Relaxed surfaces of AgLa2 (I4/mmm)

Miller indices refer to the conventional cell with roughly a = 3.8 Å, c = 12.8 Å. A slab's termination, or an adsorbate's site, needn't be the most stable one. Unless it was free, the lattice is the bulk crystal's, which may come from another functional.

A (001) slab (2 Ag and 4 La atoms), relaxed in RPBE:
6
Lattice="3.9045 0 0 0 3.9045 0 0 0 25.8713" pbc="T T F"
La 0 0 7.896
Ag 1.952 1.952 9.611
La 0 0 11.546
La 1.952 1.952 14.325
Ag 0 0 16.261
La 1.952 1.952 17.975

A (001) slab with N added as an adsorbate (4 Ag, 8 La and 1 N atoms), relaxed in RPBE with the first 8 atoms held:
13
Lattice="3.9045 3.9045 0 -3.9045 3.9045 0 0 0 25.8713" pbc="T T F"
La 0 0 6.646
La 0 3.904 6.646
Ag -1.952 1.952 8.361
Ag 1.952 1.952 8.361
La 0 0 10.296
La 0 3.904 10.296
La -1.952 1.952 13.075
La 1.952 1.952 13.075
Ag 3.826 3.904 14.884
Ag 0.053 3.904 15.062
La -2.033 2.073 17.004
La -2.033 5.736 17.004
N -3.169 3.904 17.362

A (001) slab with N added as an adsorbate (4 Ag, 8 La and 1 N atoms), relaxed in RPBE with the first 8 atoms held:
13
Lattice="3.9045 3.9045 0 -3.9045 3.9045 0 0 0 25.8713" pbc="T T F"
La 0 0 6.646
La 0 3.904 6.646
Ag -1.952 1.952 8.361
Ag 1.952 1.952 8.361
La 0 0 10.296
La 0 3.904 10.296
La -1.952 1.952 13.075
La 1.952 1.952 13.075
Ag -3.861 3.861 14.874
Ag -0.052 3.956 15.078
La 1.908 1.997 16.89
La -1.846 1.846 17.024
N -0.314 0.314 17.207
